Relaxed structures from a DFT study of C on Si's site next to interstitial N in Si (Fd-3m)

They can include metastable forms, forms that only their symmetry keeps from distorting, and reference structures, such as a clean host or a free molecule. Many lattices were held, and may come from another functional. Learned potentials proposed many of the starting structures, and made any amorphous part.

A supercell with the defect (1 C, 1 N and 215 Si atoms, net moment 1 μB), relaxed in HSE06:
217
Lattice="16.3327 0 0 0 0 16.3327 0 -16.3327 0" pbc="T T T"
Si 0.653 -15.668 0.638
Si 14.28 -12.983 0.628
Si 6.12 -15.654 0.675
Si 11.582 -15.662 0.657
Si 3.392 -12.938 0.67
Si 8.856 -12.934 0.682
Si 0.668 -10.228 0.666
Si 6.124 -10.214 0.68
Si 11.579 -10.214 0.684
Si 3.392 -7.494 0.688
Si 8.852 -7.495 0.689
Si 14.301 -7.466 0.661
Si 0.685 -4.759 0.679
Si 6.116 -4.772 0.707
Si 11.581 -4.767 0.671
Si 3.425 -2.038 0.704
Si 8.839 -2.046 0.691
Si 14.295 -2.045 0.662
Si 4.76 -14.293 2.036
Si 10.229 -14.297 2.032
Si 15.648 -14.303 2.021
Si 2.039 -11.57 2.036
Si 7.49 -11.572 2.04
Si 12.943 -11.593 2.026
Si 10.217 -8.854 2.048
Si 4.765 -8.848 2.042
Si 15.653 -8.844 2.04
Si 12.938 -6.125 2.043
Si 10.221 -3.401 2.04
Si 15.65 -3.401 2.038
Si 2.02 -0.682 2.024
Si 12.938 -0.684 2.031
Si 2.031 -6.126 2.05
Si 7.495 -6.129 2.053
Si 4.763 -3.404 2.07
Si 7.487 -0.678 2.055
Si 3.385 -15.651 3.386
Si 8.879 -15.655 3.411
Si 14.295 -15.657 3.401
Si 0.672 -12.933 3.388
Si 6.128 -12.932 3.398
Si 11.582 -12.937 3.407
Si 3.401 -10.207 3.401
Si 8.849 -10.211 3.405
Si 14.293 -10.215 3.414
Si 0.669 -7.471 3.425
Si 6.124 -7.486 3.407
Si 11.579 -7.489 3.41
Si 3.383 -4.76 3.422
Si 8.863 -4.764 3.407
Si 14.293 -4.758 3.41
Si 0.672 -2.039 3.405
Si 6.12 -2.038 3.418
Si 11.582 -2.04 3.405
Si 2.04 -14.282 4.752
Si 7.502 -14.29 4.754
Si 12.943 -14.3 4.778
Si 4.77 -11.564 4.759
Si 10.219 -11.567 4.762
Si 15.652 -11.592 4.784
Si 2.039 -8.842 4.764
Si 7.49 -8.845 4.766
Si 12.943 -8.826 4.794
Si 4.759 -6.123 4.766
Si 10.224 -6.125 4.776
Si 15.65 -6.087 4.808
Si 2.021 -3.392 4.787
Si 7.491 -3.401 4.759
Si 12.937 -3.397 4.775
Si 4.737 -0.675 4.764
Si 10.25 -0.678 4.795
Si 15.652 -0.678 4.775
Si 0.695 -15.645 6.122
Si 6.119 -15.643 6.099
Si 3.401 -12.919 6.113
Si 8.862 -12.93 6.125
Si 0.674 -10.198 6.123
Si 6.129 -10.204 6.127
Si 11.581 -10.212 6.134
Si 3.395 -7.477 6.131
Si 8.855 -7.487 6.129
Si 6.128 -4.763 6.121
Si 11.576 -4.752 6.143
Si 3.383 -2.037 6.145
Si 8.842 -2.032 6.114
Si 14.293 -2.038 6.145
Si 11.633 -15.661 6.187
Si 14.306 -12.976 6.17
Si 14.282 -7.427 6.183
Si 0.657 -4.704 6.201
Si 4.78 -14.271 7.463
Si 10.223 -14.296 7.49
Si 2.04 -11.557 7.476
Si 7.502 -11.561 7.485
Si 12.942 -11.585 7.495
Si 4.76 -8.842 7.488
Si 10.227 -8.838 7.492
Si 15.649 -8.832 7.494
Si 2.034 -6.107 7.495
Si 7.485 -6.127 7.485
Si 4.766 -3.398 7.477
Si 10.183 -3.401 7.47
Si 2.035 -0.656 7.512
Si 7.467 -0.674 7.463
Si 15.676 -14.359 7.553
Si 12.944 -6.024 7.586
Si 15.644 -3.295 7.601
Si 13.017 -0.693 7.586
Si 3.436 -15.633 8.822
Si 8.805 -15.63 8.821
Si 0.696 -12.926 8.838
Si 6.119 -12.909 8.838
Si 3.389 -10.195 8.846
Si 6.121 -7.481 8.848
Si 8.838 -4.761 8.845
Si 3.38 -4.722 8.84
Si 6.124 -2.038 8.84
Si 11.502 -2.012 8.823
Si 11.633 -12.996 8.856
Si 8.878 -10.218 8.851
Si 14.295 -10.208 8.85
Si 0.661 -7.456 8.857
Si 11.578 -7.464 8.863
Si 14.543 -15.855 9.045
Si 14.259 -4.585 9.021
Si 0.588 -1.819 8.988
C 15.851 -0.604 10.124
Si 13.02 -14.392 10.221
Si 2.044 -14.314 10.174
Si 7.469 -14.272 10.201
Si 4.741 -11.572 10.203
Si 10.251 -11.601 10.206
Si 15.653 -11.58 10.204
Si 7.488 -8.858 10.207
Si 2.025 -8.835 10.21
Si 12.938 -8.84 10.212
Si 4.746 -6.108 10.204
Si 10.192 -6.123 10.211
Si 15.646 -6.078 10.232
Si 7.475 -3.404 10.205
Si 2.018 -3.329 10.198
Si 4.77 -0.673 10.199
Si 10.142 -0.654 10.178
Si 12.763 -3.201 10.38
Si 0.597 -15.784 11.346
N 13.38 -1.908 11.449
Si 11.49 -15.62 11.535
Si 6.123 -15.645 11.565
Si 3.384 -12.949 11.564
Si 8.839 -12.918 11.56
Si 14.292 -12.946 11.566
Si 0.672 -10.211 11.566
Si 6.12 -10.221 11.565
Si 11.581 -10.212 11.569
Si 3.423 -7.506 11.566
Si 8.84 -7.494 11.576
Si 14.294 -7.471 11.573
Si 0.78 -4.802 11.552
Si 6.121 -4.77 11.569
Si 11.512 -4.762 11.609
Si 3.426 -2.041 11.57
Si 8.826 -2.04 11.568
Si 15.073 -1.593 11.557
Si 12.72 -0.851 12.734
Si 15.641 -14.407 12.818
Si 4.764 -14.286 12.925
Si 10.179 -14.27 12.932
Si 2.018 -11.594 12.921
Si 7.488 -11.564 12.928
Si 12.935 -11.581 12.927
Si 4.761 -8.876 12.931
Si 10.22 -8.846 12.929
Si 15.65 -8.845 12.929
Si 2.092 -6.154 12.942
Si 7.461 -6.15 12.934
Si 12.933 -6.102 12.925
Si 4.774 -3.407 12.935
Si 15.855 -3.383 12.895
Si 2.014 -0.677 12.858
Si 7.474 -0.678 12.931
Si 10.127 -3.437 12.961
Si 14.257 -15.845 14.084
Si 0.65 -13.006 14.231
Si 14.317 -4.684 14.209
Si 8.836 -15.65 14.29
Si 3.378 -15.648 14.25
Si 6.126 -12.928 14.289
Si 11.579 -12.949 14.285
Si 3.381 -10.228 14.286
Si 8.863 -10.214 14.291
Si 14.293 -10.216 14.287
Si 0.682 -7.482 14.286
Si 6.116 -7.515 14.299
Si 11.581 -7.478 14.293
Si 3.432 -4.778 14.304
Si 8.794 -4.794 14.319
Si 0.784 -2.052 14.323
Si 11.498 -2.088 14.302
Si 6.121 -2.042 14.298
Si 12.953 -14.389 15.552
Si 2.03 -14.302 15.632
Si 4.756 -11.573 15.65
Si 15.649 -11.613 15.618
Si 15.654 -6.081 15.609
Si 12.935 -3.399 15.629
Si 4.745 -0.676 15.636
Si 15.644 -0.718 15.585
Si 7.484 -14.288 15.655
Si 10.225 -11.581 15.652
Si 2.031 -8.854 15.652
Si 7.496 -8.86 15.655
Si 12.939 -8.848 15.652
Si 4.773 -6.143 15.669
Si 10.205 -6.131 15.656
Si 2.099 -3.418 15.689
Si 7.463 -3.407 15.676
Si 10.188 -0.679 15.657
